Relaxed crystal structures

KGe (P-43n), relaxed in r2SCAN:
{"group": "P-43n", "cell": {"a": 12.764}, "sites": [["K", "8e", 0.3342, 0.3342, 0.3342], ["K", "24i", 0.3372, 0.1396, 0.0662], ["Ge", "8e", 0.071, 0.071, 0.071], ["Ge", "24i", 0.0651, 0.32, 0.4226]]}
